Relaxed structures: Ru(0001) on La2SiO5(100) (X1 oxyorthosilicate structure)

The metal film is strained to fit the substrate, and the learned potential PET-MAD placed it. DFT then relaxed the substrate's upper half and the film's two nearest planes, with the rest of the film rigid.

The substrate's slab alone (16 La, 40 O and 8 Si atoms), relaxed in r2SCAN+rVV10:
64
Lattice="0 7.0313 0 -14.9259 0 0 0 0 26.7246" pbc="T T F"
O -14.473 2.082 5.517
O -7.01 2.082 5.517
O -9.521 3.376 5.5
O -2.059 3.376 5.5
O -11.643 5.598 5.518
O -4.18 5.598 5.518
O -9.131 6.892 5.501
O -1.668 6.892 5.501
La -11.868 3.272 5.561
La -4.406 3.272 5.561
La -14.246 6.788 5.561
La -6.784 6.788 5.561
Si -8.054 3.193 6.141
Si -0.591 3.193 6.141
Si -10.6 6.709 6.142
Si -3.137 6.709 6.142
O -11.616 1.001 6.192
O -4.153 1.001 6.192
O -14.501 4.517 6.192
O -7.038 4.517 6.192
O -8.333 2.943 7.773
O -0.87 2.943 7.773
O -12.096 3.306 7.822
O -4.633 3.306 7.822
O -10.321 6.459 7.774
O -2.858 6.459 7.774
O -14.023 6.822 7.823
O -6.56 6.822 7.823
La -12.117 0.99 8.697
La -4.654 0.99 8.697
La -14.003 4.506 8.697
La -6.54 4.506 8.697
La -8.4 0.771 8.993
La -0.937 0.771 8.993
La -10.256 4.287 8.993
La -2.793 4.287 8.993
O -10.302 1.939 9.839
O -2.839 1.939 9.839
O -8.354 5.455 9.84
O -0.891 5.455 9.84
O -14.054 2.285 9.889
O -6.591 2.285 9.889
O -12.064 5.801 9.889
O -4.602 5.801 9.889
O -7.891 0.739 11.488
O -0.429 0.739 11.488
Si -14.332 2.057 11.528
Si -6.869 2.057 11.528
O -10.765 4.254 11.488
O -3.302 4.254 11.488
Si -11.788 5.573 11.527
Si -4.325 5.573 11.527
La -10.529 1.978 12.107
La -3.066 1.978 12.107
O -7.908 3.179 12.134
O -0.445 3.179 12.134
La -8.128 5.493 12.108
La -0.665 5.493 12.108
O -10.749 6.694 12.134
O -3.286 6.694 12.134
O -12.87 1.883 12.179
O -5.407 1.883 12.179
O -13.25 5.398 12.178
O -5.787 5.398 12.178

The strained film alone (68 Ru atoms), relaxed in r2SCAN+rVV10:
68
Lattice="0 7.0313 0 -14.9259 0 0 0 0 26.7246" pbc="T T F"
Ru -6.439 0.304 14.419
Ru -9.073 0.717 14.419
Ru -11.707 1.131 14.419
Ru -14.341 1.545 14.419
Ru -2.049 1.958 14.419
Ru -4.683 2.372 14.419
Ru -7.317 2.785 14.419
Ru -9.951 3.199 14.419
Ru -12.585 3.613 14.419
Ru -0.293 4.026 14.419
Ru -2.927 4.44 14.419
Ru -5.561 4.853 14.419
Ru -8.195 5.267 14.419
Ru -10.829 5.681 14.419
Ru -13.463 6.094 14.419
Ru -1.171 6.508 14.419
Ru -3.805 6.921 14.419
Ru -14.651 0.032 16.488
Ru -2.359 0.446 16.488
Ru -4.993 0.86 16.488
Ru -7.627 1.273 16.488
Ru -10.261 1.687 16.488
Ru -12.895 2.1 16.488
Ru -0.603 2.514 16.488
Ru -3.237 2.928 16.488
Ru -5.871 3.341 16.488
Ru -8.505 3.755 16.488
Ru -11.139 4.168 16.488
Ru -13.773 4.582 16.488
Ru -1.481 4.996 16.488
Ru -4.115 5.409 16.488
Ru -6.749 5.823 16.488
Ru -9.383 6.237 16.488
Ru -12.017 6.65 16.488
Ru -6.441 0.304 18.626
Ru -9.075 0.717 18.626
Ru -11.709 1.131 18.626
Ru -14.342 1.544 18.626
Ru -2.051 1.958 18.626
Ru -4.685 2.372 18.626
Ru -7.319 2.785 18.626
Ru -9.953 3.199 18.626
Ru -12.586 3.612 18.626
Ru -0.295 4.026 18.626
Ru -2.929 4.44 18.626
Ru -5.563 4.853 18.626
Ru -8.197 5.267 18.626
Ru -10.831 5.681 18.626
Ru -13.464 6.094 18.626
Ru -1.173 6.508 18.626
Ru -3.807 6.921 18.626
Ru -14.635 0.028 20.754
Ru -2.343 0.441 20.754
Ru -4.977 0.855 20.754
Ru -7.611 1.269 20.754
Ru -10.245 1.682 20.754
Ru -12.879 2.096 20.754
Ru -0.587 2.509 20.754
Ru -3.221 2.923 20.754
Ru -5.855 3.337 20.754
Ru -8.489 3.75 20.754
Ru -11.123 4.164 20.754
Ru -13.757 4.577 20.754
Ru -1.465 4.991 20.754
Ru -4.099 5.405 20.754
Ru -6.733 5.818 20.754
Ru -9.367 6.232 20.754
Ru -12.001 6.646 20.754
